Relaxed structures from a DFT study of the gas-phase reaction Hf(CH3)2Cp2 + cyclo[NHSiH2NHSiH2] → Hf(NHSiH2NHSiH2(cyclo[CHCHCHCHCH]))(CH3)2Cp; second reactant: a molecular model of a silazane ring of two Si, surface modeled: silicon nitride

They can include metastable forms and fragments. Learned potentials proposed many of the starting structures.

A free molecule (12 C, 22 H, 1 Hf, 2 N and 2 Si atoms, singlet), relaxed in ωB97X-D3(BJ):
39
pbc="F F F"
Hf -1.043 -1.156 0.846
C -1.137 0.713 2.124
H -1.251 1.663 1.57
H -1.984 0.648 2.831
H -0.225 0.804 2.747
C -1.421 -2.444 2.641
H -2.348 -2.207 3.19
H -0.577 -2.303 3.342
H -1.455 -3.521 2.388
C -3.451 -0.621 0.215
H -4.025 0.026 0.878
C -2.649 -0.194 -0.87
H -2.523 0.837 -1.197
C -2.047 -1.34 -1.453
H -1.367 -1.349 -2.305
C -2.477 -2.474 -0.721
H -2.171 -3.505 -0.903
C -3.344 -2.03 0.311
H -3.832 -2.663 1.05
N 0.767 -2.162 0.465
H 1.007 -3.12 0.665
Si 1.766 -1.069 -0.336
H 1.948 -1.263 -1.803
H 3.106 -0.858 0.272
N 0.739 0.359 -0.152
H 0.952 0.879 0.696
Si 0.395 1.463 -1.449
H -0.734 2.346 -1.067
H 0.032 0.672 -2.649
C 1.882 2.573 -1.832
H 1.569 3.256 -2.638
C 2.237 3.194 -0.523
H 1.631 3.947 -0.015
C 3.377 2.616 -0.06
H 3.858 2.821 0.899
C 3.871 1.669 -1.056
H 4.772 1.063 -0.948
C 3.028 1.666 -2.122
H 3.124 1.066 -3.029
